Relaxed structures from a DFT study of an adatom of Ti on free-standing monolayer 2H-WTe2

They can include metastable forms and reference structures, such as a clean host or a free molecule. Learned potentials proposed many of the starting structures, and made any amorphous part.

A slab (Te72TiW36, charge +2), relaxed in HSE06:
109
Lattice="21.1208 0 0 -10.5604 18.2912 0 0 0 20" pbc="T T F"
Te 0.002 2.033 7.414
Te 3.526 2.023 7.432
Te 7.04 2.024 7.418
Te 10.558 2.03 7.437
Te 14.077 2.025 7.418
Te 17.594 2.027 7.423
Te -1.759 5.079 7.431
Te 1.762 5.078 7.43
Te 5.288 5.085 7.447
Te 8.797 5.089 7.444
Te 12.32 5.087 7.429
Te 15.832 5.088 7.445
Te 0 8.132 7.449
Te 7.025 8.141 7.401
Te 10.556 8.144 7.447
Te 14.097 8.135 7.401
Te -1.756 11.181 7.44
Te 1.758 11.181 7.437
Te -7.028 14.223 7.401
Te 7.022 14.214 7.402
Te 10.561 14.174 7.365
Te -8.799 17.263 7.431
Te -5.27 17.267 7.441
Te -1.755 17.269 7.433
Te 1.754 17.267 7.427
Te 5.266 17.27 7.425
Te 8.792 17.279 7.418
Te -3.524 8.142 7.455
Te 3.529 8.143 7.474
Te -5.298 11.188 7.487
Te 5.294 11.184 7.471
Te -3.524 14.225 7.463
Te -0.001 14.224 7.455
Te 3.528 14.221 7.476
Te 12.229 11.243 7.68
Te 8.891 11.257 7.704
W -0.005 0.02 9.218
W 7.053 0.004 9.233
W 14.068 -0.001 9.228
W 1.754 3.036 9.227
W 5.293 3.033 9.229
W 8.781 3.044 9.227
W 15.831 3.035 9.222
W 19.366 3.033 9.224
W 12.334 3.053 9.224
W -3.513 6.095 9.234
W 0.003 6.085 9.234
W 3.512 6.082 9.238
W 7.047 6.144 9.239
W 10.57 6.102 9.237
W 14.06 6.134 9.234
W -1.759 9.159 9.246
W 1.75 9.166 9.249
W 0.004 12.185 9.249
W -5.327 15.238 9.245
W 8.837 15.194 9.17
W 12.281 15.164 9.183
W -1.765 15.253 9.248
W 1.757 15.257 9.247
W 5.334 15.26 9.241
W -7.024 18.281 9.227
W 0.004 18.284 9.232
W 7.01 18.284 9.217
W 8.747 9.021 9.271
W 12.372 9.028 9.264
W 5.331 9.143 9.265
W 15.807 9.123 9.259
W -3.498 12.187 9.256
W 3.507 12.166 9.257
W -7.015 12.294 9.295
W 6.975 12.284 9.297
W 10.597 12.6 9.553
Te -0.001 2.037 11.036
Te 3.524 2.032 11.023
Te 7.042 2.028 11.041
Te 10.561 2.035 11.017
Te 14.078 2.029 11.03
Te 17.593 2.033 11.018
Te -1.76 5.068 11.029
Te 1.758 5.067 11.036
Te 5.286 5.073 11.022
Te 8.798 5.075 11.021
Te 12.324 5.072 11.03
Te 15.833 5.074 11.012
Te -3.513 8.123 11.038
Te -0.002 8.12 11.038
Te 3.516 8.126 11.028
Te 8.719 11.125 11.036
Te -3.535 14.234 11.039
Te 0 14.229 11.041
Te 3.541 14.234 11.025
Te -8.805 17.296 11.036
Te -5.263 17.278 11.033
Te -1.753 17.282 11.041
Te 1.756 17.282 11.043
Te 5.26 17.285 11.036
Te 8.789 17.316 11.03
Te 7.011 8.097 11.116
Te 10.561 8.101 11.074
Te 14.112 8.089 11.104
Te 12.415 11.099 11.051
Te -5.257 11.183 11.054
Te -1.748 11.176 11.06
Te 1.749 11.178 11.066
Te 5.254 11.18 11.078
Te -7.106 14.275 11.095
Te 7.108 14.28 11.083
Ti 10.531 15.18 11.135
Te 10.592 13.169 12.635

A slab (Te72TiW36, charge +2, net moment 2 μB), relaxed in HSE06:
109
Lattice="21.1208 0 0 -10.5604 18.2912 0 0 0 20" pbc="T T F"
Te 0 2.028 7.414
Te 3.528 2.031 7.416
Te 7.043 2.026 7.407
Te 10.561 2.027 7.408
Te 14.079 2.026 7.407
Te 17.593 2.031 7.416
Te -1.761 5.081 7.42
Te 1.762 5.081 7.42
Te 5.286 5.086 7.415
Te 8.801 5.083 7.423
Te 12.32 5.083 7.423
Te 15.835 5.086 7.415
Te -3.53 8.143 7.447
Te 0 8.134 7.423
Te 3.531 8.143 7.447
Te 7.04 8.141 7.417
Te 10.561 8.129 7.415
Te 14.082 8.141 7.417
Te -1.762 11.183 7.431
Te 1.763 11.183 7.431
Te -7.047 14.218 7.427
Te 0 14.227 7.431
Te 7.048 14.218 7.427
Te 10.561 14.184 7.37
Te -8.795 17.271 7.421
Te -5.276 17.269 7.417
Te -1.757 17.268 7.419
Te 1.757 17.268 7.419
Te 5.277 17.269 7.417
Te 8.796 17.271 7.421
Te -5.302 11.19 7.45
Te 5.302 11.19 7.45
Te -3.529 14.224 7.451
Te 3.53 14.224 7.45
Te 8.898 11.246 7.657
Te 12.223 11.246 7.657
W 0 0.006 9.222
W 3.541 -0.002 9.215
W 10.561 0.003 9.214
W 14.079 -0.002 9.215
W 1.758 3.037 9.215
W 5.29 3.049 9.211
W 8.799 3.039 9.209
W 12.322 3.039 9.209
W 15.831 3.049 9.211
W 19.364 3.037 9.215
W 0 6.097 9.219
W 3.526 6.087 9.219
W 7.039 6.11 9.22
W 10.561 6.107 9.223
W 14.083 6.11 9.22
W 17.596 6.087 9.219
W -1.751 9.153 9.23
W 1.751 9.153 9.23
W 5.308 9.156 9.246
W 15.813 9.156 9.246
W -3.522 12.181 9.241
W 0 12.197 9.232
W 3.523 12.181 9.241
W -1.759 15.249 9.231
W 1.759 15.248 9.231
W 8.882 15.211 9.186
W 12.24 15.211 9.186
W -5.319 15.255 9.232
W 5.319 15.254 9.232
W -3.518 18.289 9.215
W 7.02 18.289 9.215
W 8.803 9.046 9.259
W 12.319 9.046 9.259
W -7.007 12.242 9.29
W 7.008 12.242 9.29
W 10.561 12.516 9.525
Te 0 2.044 11.026
Te 3.534 2.046 11.01
Te 7.045 2.031 11.014
Te 10.561 2.031 11.013
Te 14.077 2.031 11.014
Te 17.588 2.045 11.01
Te -1.76 5.077 11.014
Te 1.761 5.077 11.014
Te 5.285 5.075 11.016
Te 8.798 5.067 11.008
Te 12.323 5.067 11.008
Te 15.836 5.075 11.016
Te -3.517 8.125 11.017
Te 0 8.123 11.029
Te 3.517 8.125 11.017
Te -1.751 11.178 11.036
Te 1.752 11.178 11.036
Te -3.535 14.234 11.022
Te 0 14.23 11.03
Te 3.535 14.234 11.022
Te -8.784 17.33 11.041
Te -5.261 17.283 11.027
Te -1.755 17.282 11.021
Te 1.756 17.282 11.021
Te 5.262 17.283 11.027
Te 8.784 17.33 11.041
Te 7.019 8.095 11.064
Te 10.561 8.083 11.082
Te 14.102 8.095 11.064
Te 8.72 11.101 11.054
Te 12.401 11.101 11.053
Te -5.254 11.179 11.068
Te 5.254 11.179 11.068
Te -7.104 14.265 11.054
Te 7.105 14.265 11.054
Ti 10.561 15.241 11.212
Te 10.561 13.186 12.63

A slab (Te72TiW36, charge +1, net moment 3 μB), relaxed in HSE06:
109
Lattice="21.1208 0 0 -10.5604 18.2912 0 0 0 20" pbc="T T F"
Te 3.53 2.037 7.247
Te 17.594 2.037 7.248
Te 8.803 5.082 7.249
Te 12.32 5.082 7.249
Te -3.521 8.13 7.25
Te 3.524 8.131 7.249
Te 10.562 8.127 7.249
Te -5.279 11.176 7.249
Te 1.762 11.178 7.25
Te 5.282 11.176 7.249
Te 0.001 14.227 7.25
Te 10.562 14.217 7.248
Te -1.757 17.276 7.25
Te 1.76 17.276 7.25
Te 0.001 2.047 7.269
Te 7.043 2.035 7.256
Te 10.562 2.034 7.25
Te 14.081 2.035 7.257
Te -1.764 5.083 7.256
Te 1.767 5.083 7.256
Te 5.285 5.081 7.256
Te 15.839 5.08 7.256
Te 0.001 8.126 7.255
Te 7.043 8.129 7.25
Te 14.08 8.128 7.251
Te -1.759 11.178 7.25
Te 8.803 11.176 7.257
Te 12.32 11.176 7.257
Te -7.04 14.221 7.256
Te -3.522 14.228 7.256
Te 3.525 14.228 7.256
Te 7.043 14.221 7.257
Te -8.787 17.268 7.27
Te -5.274 17.278 7.256
Te 5.277 17.278 7.256
Te 8.789 17.268 7.269
W 0.001 0 9.037
W 10.562 0.002 9.048
W 8.805 3.053 9.049
W 12.319 3.052 9.049
W 7.046 6.097 9.049
W 10.562 6.097 9.048
W 14.077 6.097 9.049
W -5.28 9.145 9.048
W -1.762 9.145 9.048
W 1.764 9.145 9.048
W 5.283 9.145 9.048
W 8.804 9.141 9.049
W 12.319 9.141 9.049
W -3.521 12.191 9.048
W 0.001 12.194 9.047
W 3.524 12.191 9.048
W -1.757 15.245 9.048
W 1.76 15.245 9.048
W 3.539 0.022 9.059
W 7.048 0 9.052
W 14.076 0 9.052
W 17.585 0.022 9.059
W 5.279 3.047 9.056
W 15.845 3.047 9.057
W 1.789 3.053 9.058
W 19.335 3.052 9.059
W -3.523 6.102 9.052
W 0.002 6.09 9.054
W 3.525 6.102 9.051
W -7.036 12.189 9.052
W 7.039 12.188 9.052
W 10.562 12.197 9.057
W -5.286 15.246 9.054
W 5.288 15.247 9.055
W 8.812 15.217 9.059
W 12.312 15.216 9.059
Te 7.05 2.035 10.847
Te 10.562 2.034 10.847
Te 14.073 2.035 10.848
Te 0.003 2.055 10.821
Te 5.288 5.087 10.847
Te 8.805 5.083 10.848
Te 12.319 5.083 10.848
Te 15.836 5.087 10.848
Te -3.521 8.135 10.848
Te 0.001 8.132 10.843
Te 3.524 8.135 10.848
Te 7.043 8.129 10.846
Te 10.562 8.126 10.848
Te 14.081 8.129 10.846
Te -5.276 11.173 10.848
Te -1.758 11.178 10.844
Te 1.761 11.178 10.845
Te 5.278 11.173 10.848
Te 8.8 11.169 10.848
Te 12.324 11.169 10.848
Te -3.517 14.225 10.844
Te 0.001 14.225 10.845
Te 3.519 14.225 10.844
Te -8.781 17.265 10.821
Te -1.753 17.274 10.848
Te 1.756 17.274 10.848
Te 8.783 17.264 10.822
Te 3.535 2.041 10.865
Te 17.589 2.04 10.866
Te -1.768 5.095 10.851
Te 1.771 5.095 10.851
Te -7.032 14.212 10.852
Te 7.035 14.212 10.852
Te 10.562 14.211 10.867
Te -5.263 17.276 10.852
Te 5.265 17.276 10.852
Ti 0.004 0.001 12.753

A slab (Te72TiW36), relaxed in HSE06:
109
Lattice="21.1208 0 0 -10.5604 18.2912 0 0 0 20" pbc="T T F"
Te 0 2.037 7.375
Te 3.528 2.031 7.394
Te 7.043 2.032 7.381
Te 10.561 2.032 7.37
Te 14.079 2.032 7.381
Te 17.594 2.03 7.395
Te -1.761 5.084 7.392
Te 1.762 5.084 7.392
Te 5.284 5.09 7.374
Te 8.802 5.091 7.401
Te 12.32 5.091 7.401
Te 15.837 5.089 7.374
Te -3.529 8.138 7.415
Te 0 8.131 7.384
Te 3.529 8.138 7.414
Te 10.561 8.141 7.383
Te 7.05 8.152 7.408
Te 14.072 8.152 7.408
Te -5.294 11.178 7.395
Te -1.761 11.178 7.4
Te 1.762 11.178 7.4
Te 5.294 11.178 7.394
Te -7.028 14.188 7.382
Te -3.527 14.218 7.412
Te 0 14.225 7.385
Te 3.527 14.218 7.411
Te 7.029 14.188 7.384
Te 10.56 14.205 7.392
Te -8.803 17.306 7.351
Te -5.285 17.268 7.372
Te -1.761 17.269 7.392
Te 1.762 17.269 7.392
Te 5.285 17.268 7.373
Te 8.803 17.305 7.352
Te 8.889 11.252 7.589
Te 12.232 11.252 7.59
W 8.824 15.276 9.122
W 12.298 15.275 9.12
W 0 0.022 9.177
W 10.561 0.013 9.178
W -1.748 3.042 9.181
W 1.749 3.042 9.181
W 8.809 3.037 9.177
W 12.313 3.037 9.177
W 5.291 3.066 9.177
W 15.83 3.065 9.178
W 0 6.105 9.186
W 3.532 6.083 9.187
W 7.023 6.1 9.188
W 10.561 6.123 9.193
W 14.099 6.1 9.188
W 17.59 6.083 9.187
W -1.744 9.142 9.194
W 1.744 9.142 9.194
W 8.824 9.085 9.225
W 12.298 9.085 9.225
W -5.29 9.169 9.209
W 5.29 9.169 9.209
W -6.983 12.201 9.242
W -3.532 12.171 9.198
W 0 12.205 9.192
W 3.532 12.172 9.198
W 6.984 12.2 9.243
W -1.75 15.237 9.19
W 1.751 15.236 9.19
W -5.307 15.26 9.183
W 5.306 15.26 9.183
W -7.03 18.273 9.174
W -3.534 18.288 9.177
W 3.534 18.289 9.177
W 7.032 18.272 9.175
W 10.56 12.428 9.466
Te 0 2.041 10.99
Te 3.532 2.035 10.96
Te 7.043 2.031 10.971
Te 10.561 2.032 10.984
Te 14.079 2.031 10.972
Te 17.59 2.035 10.96
Te -1.76 5.077 10.977
Te 1.761 5.077 10.977
Te 5.282 5.077 10.992
Te 8.798 5.075 10.969
Te 12.323 5.075 10.969
Te 15.839 5.077 10.992
Te -3.516 8.124 10.979
Te 0 8.123 10.998
Te 3.516 8.124 10.979
Te 7.028 8.111 11.006
Te 10.561 8.103 11.047
Te 14.094 8.111 11.007
Te 8.723 11.127 11.028
Te 12.397 11.128 11.027
Te -5.249 11.174 11.039
Te -1.753 11.178 10.988
Te 1.753 11.178 10.988
Te 5.25 11.174 11.039
Te -3.539 14.229 10.972
Te 0 14.228 10.996
Te 3.539 14.229 10.973
Te -7.106 14.258 10.983
Te 7.105 14.258 10.983
Te -8.796 17.329 11.013
Te -5.273 17.274 10.987
Te -1.761 17.279 10.97
Te 1.761 17.279 10.971
Te 5.273 17.274 10.988
Te 8.797 17.327 11.015
Ti 10.563 15.193 11.052
Te 10.559 13.276 12.649

A slab (Te72TiW36, charge -1, net moment 3 μB), relaxed in r2SCAN+rVV10:
109
Lattice="21.2283 0 0 -10.6142 18.3843 0 0 0 20" pbc="T T F"
Te -0.003 2.036 7.334
Te 3.544 2.046 7.253
Te 7.071 2.044 7.284
Te 10.612 2.041 7.266
Te 14.152 2.044 7.283
Te 17.679 2.046 7.253
Te -1.772 5.1 7.29
Te 1.766 5.1 7.291
Te 5.306 5.101 7.284
Te 8.842 5.105 7.273
Te 12.381 5.105 7.274
Te 15.918 5.101 7.284
Te -3.541 8.17 7.277
Te -0.003 8.166 7.273
Te 3.535 8.17 7.277
Te 7.073 8.17 7.266
Te 10.612 8.17 7.274
Te 14.15 8.17 7.266
Te -5.309 11.233 7.277
Te -1.773 11.233 7.279
Te 1.768 11.233 7.279
Te 5.304 11.233 7.277
Te 8.846 11.234 7.284
Te 12.376 11.234 7.284
Te -7.084 14.3 7.291
Te -3.544 14.299 7.273
Te -0.003 14.299 7.279
Te 3.539 14.299 7.273
Te 7.079 14.3 7.291
Te 10.611 14.288 7.254
Te -8.852 17.364 7.334
Te -5.314 17.364 7.29
Te -1.771 17.361 7.277
Te 1.766 17.361 7.277
Te 5.309 17.364 7.29
Te 8.847 17.364 7.333
W 7.08 -0.001 9.074
W 10.611 0.007 9.07
W 14.144 -0.001 9.074
W 3.561 0.057 9.087
W 17.662 0.056 9.087
W 1.829 3.055 9.087
W 5.286 3.052 9.079
W 8.853 3.062 9.069
W 12.37 3.061 9.069
W 15.937 3.052 9.079
W 19.394 3.056 9.087
W -0.003 6.135 9.082
W 3.538 6.132 9.074
W 7.078 6.136 9.07
W 10.611 6.127 9.067
W 14.145 6.136 9.069
W 17.685 6.132 9.074
W -1.765 9.186 9.072
W 1.76 9.186 9.072
W 5.311 9.186 9.07
W 8.836 9.182 9.07
W 12.387 9.182 9.07
W 15.911 9.186 9.07
W 7.071 12.249 9.074
W 14.152 12.25 9.074
W -3.542 12.262 9.072
W -0.003 12.255 9.071
W 3.537 12.263 9.072
W 10.611 12.276 9.079
W -5.303 15.315 9.082
W -1.779 15.316 9.072
W 1.774 15.316 9.072
W 5.297 15.315 9.082
W 8.88 15.268 9.088
W 12.343 15.267 9.088
W 10.611 18.382 9.132
Te 7.08 2.046 10.864
Te 10.612 2.042 10.872
Te 14.143 2.046 10.864
Te -0.003 2.097 10.876
Te 3.556 2.053 10.923
Te 17.668 2.053 10.922
Te -1.781 5.117 10.872
Te 1.775 5.117 10.872
Te 5.312 5.108 10.864
Te 8.844 5.106 10.863
Te 12.379 5.106 10.863
Te 15.912 5.108 10.864
Te -3.543 8.174 10.867
Te -0.003 8.175 10.878
Te 3.538 8.174 10.867
Te 7.074 8.169 10.873
Te 10.612 8.167 10.863
Te 14.149 8.169 10.873
Te -5.307 11.229 10.867
Te -1.772 11.233 10.865
Te 1.767 11.233 10.865
Te 5.302 11.229 10.867
Te 8.843 11.225 10.865
Te 12.38 11.225 10.864
Te -7.073 14.283 10.873
Te -3.536 14.295 10.878
Te -0.003 14.298 10.864
Te 3.531 14.295 10.878
Te 7.068 14.283 10.872
Te 10.611 14.274 10.923
Te -8.798 17.333 10.877
Te 8.793 17.334 10.878
Te -5.295 17.364 10.872
Te -1.767 17.362 10.867
Te 1.761 17.361 10.866
Te 5.289 17.364 10.872
Ti 10.612 18.381 12.747

A slab (Te72TiW36, charge -1, net moment 5 μB), relaxed in r2SCAN+rVV10:
109
Lattice="21.2283 0 0 -10.6142 18.3843 0 0 0 20" pbc="T T F"
Te -0.001 2.038 7.331
Te 3.545 2.048 7.254
Te 7.073 2.046 7.282
Te 10.614 2.042 7.265
Te 14.155 2.046 7.282
Te 17.682 2.047 7.255
Te -1.769 5.101 7.29
Te 1.768 5.102 7.29
Te 5.306 5.103 7.282
Te 8.844 5.107 7.272
Te 12.383 5.106 7.273
Te 15.921 5.102 7.282
Te -3.537 8.171 7.276
Te -0.001 8.168 7.271
Te 3.536 8.171 7.275
Te 7.074 8.171 7.265
Te 10.614 8.171 7.271
Te 14.153 8.171 7.265
Te -5.306 11.234 7.275
Te -1.77 11.234 7.277
Te 1.769 11.234 7.277
Te 5.305 11.235 7.275
Te 8.848 11.235 7.28
Te 12.379 11.235 7.281
Te -7.079 14.301 7.287
Te -3.54 14.3 7.271
Te 0 14.301 7.277
Te 3.54 14.301 7.271
Te 7.079 14.301 7.288
Te 10.613 14.29 7.253
Te -8.85 17.366 7.33
Te -5.311 17.366 7.287
Te -1.769 17.363 7.275
Te 1.768 17.363 7.276
Te 5.311 17.366 7.289
Te 8.849 17.366 7.33
W -0.001 0 9.129
W 7.082 0 9.072
W 10.613 0.008 9.068
W 14.146 0.001 9.073
W 3.564 0.055 9.084
W 17.665 0.053 9.086
W 1.828 3.057 9.086
W 5.29 3.055 9.077
W 8.855 3.063 9.068
W 12.373 3.062 9.068
W 15.937 3.054 9.078
W 19.399 3.057 9.087
W -3.542 6.133 9.073
W -0.001 6.139 9.082
W 3.541 6.134 9.073
W 7.078 6.136 9.068
W 10.613 6.128 9.066
W 14.149 6.137 9.068
W -1.762 9.189 9.071
W 1.761 9.188 9.071
W 5.312 9.188 9.068
W 8.839 9.184 9.067
W 12.389 9.183 9.067
W 15.914 9.188 9.068
W 7.073 12.25 9.072
W -7.073 12.251 9.071
W -3.538 12.263 9.07
W -0.001 12.257 9.07
W 3.538 12.264 9.071
W 10.613 12.275 9.076
W -5.299 15.316 9.079
W -1.775 15.318 9.07
W 1.775 15.317 9.071
W 5.298 15.316 9.081
W 8.88 15.272 9.084
W 12.349 15.269 9.083
Te 7.082 2.047 10.863
Te 10.613 2.043 10.871
Te 14.145 2.047 10.864
Te 0 2.096 10.879
Te 3.558 2.053 10.919
Te 17.67 2.053 10.919
Te -1.778 5.119 10.872
Te 1.777 5.119 10.871
Te 5.313 5.11 10.863
Te 8.846 5.108 10.861
Te 12.381 5.108 10.861
Te 15.914 5.11 10.864
Te -3.54 8.175 10.865
Te -0.001 8.178 10.878
Te 3.539 8.176 10.866
Te 7.076 8.171 10.87
Te 10.614 8.169 10.861
Te 14.152 8.171 10.87
Te -5.305 11.231 10.864
Te -1.77 11.235 10.864
Te 1.769 11.235 10.864
Te 5.304 11.231 10.865
Te 8.845 11.227 10.862
Te 12.382 11.227 10.861
Te -7.069 14.284 10.869
Te -3.533 14.296 10.875
Te -0.001 14.3 10.864
Te 3.532 14.296 10.876
Te 7.069 14.285 10.869
Te 10.614 14.276 10.917
Te -8.796 17.333 10.872
Te 8.798 17.334 10.877
Te -5.292 17.364 10.87
Te -1.765 17.363 10.865
Te 1.763 17.363 10.865
Te 5.291 17.364 10.871
Ti -10.607 18.373 12.747

A slab (Te72TiW36, charge -2, net moment 2 μB), relaxed in r2SCAN+rVV10:
109
Lattice="21.2283 0 0 -10.6142 18.3843 0 0 0 20" pbc="T T F"
Te 17.665 2.067 7.225
Te 10.622 14.266 7.225
Te 12.378 5.11 7.449
Te -3.54 8.163 7.446
Te 10.615 8.164 7.449
Te -5.315 11.237 7.445
Te 3.502 14.278 7.402
Te 3.529 2.037 7.463
Te 7.072 2.047 7.491
Te 10.627 2.035 7.473
Te 14.175 2.055 7.488
Te 1.78 5.099 7.478
Te 5.309 5.101 7.491
Te 8.849 5.109 7.473
Te 15.916 5.065 7.511
Te -0.005 8.169 7.453
Te 3.538 8.176 7.479
Te 7.076 8.185 7.473
Te 14.16 8.175 7.467
Te -1.781 11.228 7.485
Te 1.772 11.232 7.48
Te 8.867 11.249 7.489
Te 5.311 11.257 7.468
Te 12.343 11.251 7.512
Te -3.543 14.295 7.453
Te -0.001 14.303 7.48
Te -5.308 17.377 7.477
Te -1.765 17.36 7.479
Te 1.79 17.355 7.468
Te -0.023 2.036 7.554
Te -1.755 5.045 7.555
Te -7.123 14.342 7.555
Te 7.113 14.353 7.573
Te -8.863 17.347 7.554
Te 8.794 17.334 7.588
Te 5.373 17.368 7.573
W 14.133 0.019 9.272
W 3.603 0.054 9.304
W 17.7 0.36 9.29
W 19.216 2.888 9.28
W 5.28 3.048 9.286
W 16.065 2.951 9.279
W 1.848 3.094 9.305
W 8.861 3.067 9.269
W 12.375 3.098 9.266
W 3.536 6.133 9.277
W 7.086 6.141 9.269
W 10.624 6.134 9.263
W 14.113 6.131 9.262
W 0.065 6.167 9.281
W 17.668 6.159 9.265
W -5.285 9.205 9.26
W -1.779 9.162 9.264
W 1.748 9.186 9.269
W 5.305 9.213 9.268
W 8.871 9.168 9.266
W 12.367 9.156 9.262
W 7.083 12.23 9.272
W 14.168 12.222 9.264
W -3.57 12.262 9.264
W -0.001 12.256 9.266
W 3.533 12.29 9.27
W 10.588 12.439 9.279
W 9.162 15.148 9.29
W 5.156 15.232 9.284
W 12.109 15.198 9.28
W -1.786 15.305 9.269
W 1.796 15.299 9.27
W -5.241 15.357 9.28
W -3.535 18.38 9.277
W 0.017 18.371 9.268
W 10.593 18.372 9.339
Te -0.031 2.127 11.043
Te -1.773 5.07 10.995
Te 15.911 5.077 11.025
Te -1.783 11.227 11.043
Te 12.352 11.241 11.024
Te -7.11 14.313 10.994
Te 7.098 14.326 10.995
Te -8.788 17.294 11.043
Te 8.73 17.296 11.012
Te 5.342 17.369 10.994
Te 7.088 2.048 11.064
Te 10.63 2.036 11.062
Te 3.552 2.05 11.139
Te 14.165 2.057 11.058
Te 1.787 5.135 11.098
Te 5.318 5.115 11.064
Te 8.855 5.112 11.061
Te 12.379 5.114 11.078
Te -3.544 8.168 11.078
Te -0.01 8.183 11.088
Te 3.54 8.186 11.062
Te 7.079 8.187 11.062
Te 10.618 8.163 11.078
Te 14.162 8.176 11.054
Te -5.313 11.231 11.078
Te 1.768 11.232 11.056
Te 8.864 11.239 11.057
Te 5.308 11.251 11.071
Te -3.533 14.284 11.088
Te -0.003 14.299 11.056
Te 3.488 14.27 11.148
Te -5.273 17.364 11.098
Te -1.755 17.356 11.062
Te 1.784 17.355 11.071
Te 17.66 2.076 11.36
Te 10.628 14.257 11.361
Ti 10.598 18.375 12.775

A slab (Te72TiW36, charge -2, net moment 4 μB), relaxed in r2SCAN+rVV10:
109
Lattice="21.2283 0 0 -10.6142 18.3843 0 0 0 20" pbc="T T F"
Te 3.554 2.064 7.179
Te 17.686 2.04 7.45
Te 8.851 5.112 7.437
Te 3.531 8.15 7.446
Te -3.529 14.294 7.445
Te 10.598 14.289 7.431
Te 10.602 2.034 7.469
Te 14.15 2.045 7.474
Te 7.046 2.074 7.51
Te -1.79 5.114 7.459
Te 5.32 5.054 7.536
Te 12.374 5.105 7.477
Te 15.916 5.1 7.498
Te -3.537 8.176 7.485
Te 0.001 8.173 7.462
Te 7.062 8.172 7.464
Te 10.604 8.169 7.479
Te 14.147 8.171 7.454
Te -5.302 11.236 7.49
Te -1.77 11.234 7.463
Te 1.77 11.225 7.486
Te 5.3 11.227 7.479
Te 8.843 11.234 7.474
Te 12.367 11.236 7.498
Te -7.083 14.284 7.478
Te -0.008 14.305 7.49
Te 3.539 14.299 7.457
Te 7.088 14.307 7.505
Te -1.798 17.369 7.456
Te 1.76 17.363 7.477
Te 5.321 17.369 7.502
Te 8.89 17.382 7.52
Te 0.021 2.086 7.57
Te 1.742 5.039 7.572
Te -8.78 17.361 7.594
Te -5.378 17.365 7.571
W 0.007 0.015 9.331
W 7.098 0.013 9.272
W 14.136 0.011 9.272
W 17.701 0.047 9.289
W 3.549 0.388 9.29
W 2.055 2.865 9.289
W 5.1 2.913 9.282
W 15.933 3.03 9.28
W 8.88 3.119 9.268
W 12.373 3.054 9.268
W 19.336 3.125 9.295
W -3.526 6.13 9.276
W 7.148 6.147 9.268
W 10.59 6.116 9.266
W 14.133 6.149 9.269
W -0.096 6.172 9.283
W 3.551 6.158 9.272
W -1.751 9.209 9.272
W 1.781 9.163 9.27
W 5.279 9.171 9.267
W 8.825 9.194 9.268
W 12.388 9.169 9.269
W 15.9 9.177 9.269
W -0.014 12.244 9.268
W 7.075 12.237 9.273
W -7.076 12.259 9.276
W -3.508 12.274 9.272
W 3.539 12.273 9.269
W 10.581 12.292 9.281
W -5.284 15.205 9.284
W 12.331 15.164 9.295
W -1.799 15.334 9.27
W 1.788 15.316 9.269
W 5.284 15.307 9.279
W 8.9 15.294 9.292
W -0.027 18.372 9.267
Te 7.058 2.074 11.039
Te 0.018 2.153 11.024
Te 1.757 5.063 10.993
Te 5.326 5.063 11.012
Te -0.006 14.304 11.048
Te -8.719 17.324 10.996
Te -5.348 17.365 10.995
Te 10.602 2.034 11.065
Te 14.138 2.046 11.071
Te 17.668 2.046 11.13
Te -1.799 5.139 11.112
Te 8.852 5.112 11.097
Te 12.371 5.105 11.057
Te 15.908 5.107 11.051
Te -3.54 8.183 11.059
Te 0.003 8.186 11.088
Te 3.534 8.154 11.092
Te 7.062 8.171 11.071
Te 10.603 8.166 11.056
Te 14.146 8.17 11.084
Te -5.298 11.23 11.054
Te -1.767 11.236 11.078
Te 1.77 11.227 11.052
Te 5.296 11.222 11.06
Te 8.837 11.223 11.074
Te 12.37 11.225 11.053
Te -7.066 14.262 11.094
Te -3.516 14.288 11.105
Te 3.529 14.294 11.087
Te 7.072 14.288 11.058
Te 8.828 17.35 11.084
Te -1.791 17.369 11.082
Te 1.754 17.362 11.061
Te 5.297 17.366 11.058
Te 10.595 14.271 11.153
Te 3.56 2.067 11.411
Ti 0.11 0.031 12.821
